Relaxed surfaces of PtCu2SiSe4 (I-42m)

Miller indices refer to the conventional cell with roughly a = 5.8 Å, c = 9.8 Å. A slab's termination, or an adsorbate's site, needn't be the most stable one. Unless it was free, the lattice is the bulk crystal's, which may come from another functional.

A (213) slab (12 Cu, 6 Pt, 24 Se and 6 Si atoms), relaxed in r2SCAN with the first 18 atoms held:
48
Lattice="6.5311 0 0 2.5105 12.5564 0 0 0 26.2242" pbc="T T F"
Cu 7.286 8.99 10.918
Se 0.514 0.656 11.208
Pt 4.021 10.949 11.43
Se 3.694 2.491 11.762
Cu 4.776 0.351 11.942
Se 7.045 4.362 12.177
Si 1.51 2.31 12.454
Se 3.829 6.452 12.621
Cu 4.776 4.269 12.967
Se 7.045 8.491 13.257
Pt 1.51 6.227 13.479
Se 3.694 10.326 13.812
Cu 4.776 8.186 13.991
Se 7.045 12.197 14.227
Si 8.041 10.145 14.504
Se 1.319 1.73 14.67
Cu 4.776 12.104 15.016
Se 4.534 3.77 15.307
Se 5.435 10.531 6.533
Se 8.772 11.892 7.71
Se 3.119 1.072 8.1
Cu 3.788 10.138 8.197
Pt 6.147 9.091 8.301
Si 6.624 11.453 8.359
Se 6.131 3.216 8.528
Cu 0.828 1.216 8.834
Se 3.027 5.39 9.048
Pt 3.851 3.038 9.301
Se 6.241 7.099 9.745
Cu 7.338 4.793 9.779
Se 3.024 9.046 10.156
Si 4.021 6.954 10.383
Se 6.344 11.187 10.704
Pt 5.417 1.436 15.756
Se 1.161 5.46 15.757
Pt 5.567 9.756 15.953
Cu 2.254 3.401 16.163
Cu 2.223 7.466 16.162
Se 4.556 7.415 16.364
Si 5.578 5.333 16.681
Se 7.963 9.583 16.709
Cu 3 12.444 17.002
Si 3.998 0.992 17.493
Se 5.116 11.609 17.491
Cu 6.733 2.498 17.933
Se 2.609 2.588 18.34
Se 5.84 4.621 18.721
Se 5.758 0.529 18.867

A (001) slab (12 Cu, 6 Pt, 24 Se and 6 Si atoms), relaxed in r2SCAN:
48
Lattice="8.0986 0 0 0 8.0986 0 0 0 29.5931" pbc="T T F"
Se 0.002 2.373 8.039
Se 0.32 5.922 8.187
Se 4.43 1.481 8.293
Cu 2.254 2.136 8.342
Se 4.241 6.019 8.406
Pt 0.545 0.134 8.934
Cu 6.417 6.89 8.929
Pt 4.268 3.715 9.217
Si 0.043 4.08 9.58
Si 4.025 7.848 9.759
Se 6.129 3.961 10.806
Se 1.888 3.953 10.915
Se 2.005 7.991 10.902
Se 5.889 7.965 11.076
Cu 1.973 1.922 12.176
Cu 6.081 2.003 12.188
Cu 6.053 5.89 12.242
Cu 1.956 5.965 12.21
Se 8.053 1.817 13.511
Se 3.999 2.043 13.457
Se 3.98 5.835 13.49
Se 8.045 6.021 13.548
Pt 3.938 8.006 14.693
Si 3.944 3.93 14.777
Si 7.998 7.984 14.777
Pt 8.02 3.924 14.861
Se 1.831 8.039 16.042
Se 6.035 8.03 16.006
Se 2.057 3.985 16.097
Se 5.849 3.966 16.064
Cu 5.98 1.942 17.344
Cu 5.904 6.039 17.311
Cu 1.936 1.959 17.378
Cu 2.017 6.066 17.366
Se 7.979 5.875 18.478
Se 3.967 1.874 18.639
Se 8.005 1.991 18.651
Se 3.975 6.115 18.748
Si 7.862 4.011 19.795
Si 4.094 0.029 19.974
Pt 3.729 4.254 20.336
Pt 0.148 0.531 20.619
Cu 6.905 6.403 20.625
Se 6.033 4.227 21.148
Cu 2.15 2.24 21.212
Se 1.495 4.416 21.26
Se 5.936 0.306 21.367
Se 2.387 8.087 21.515
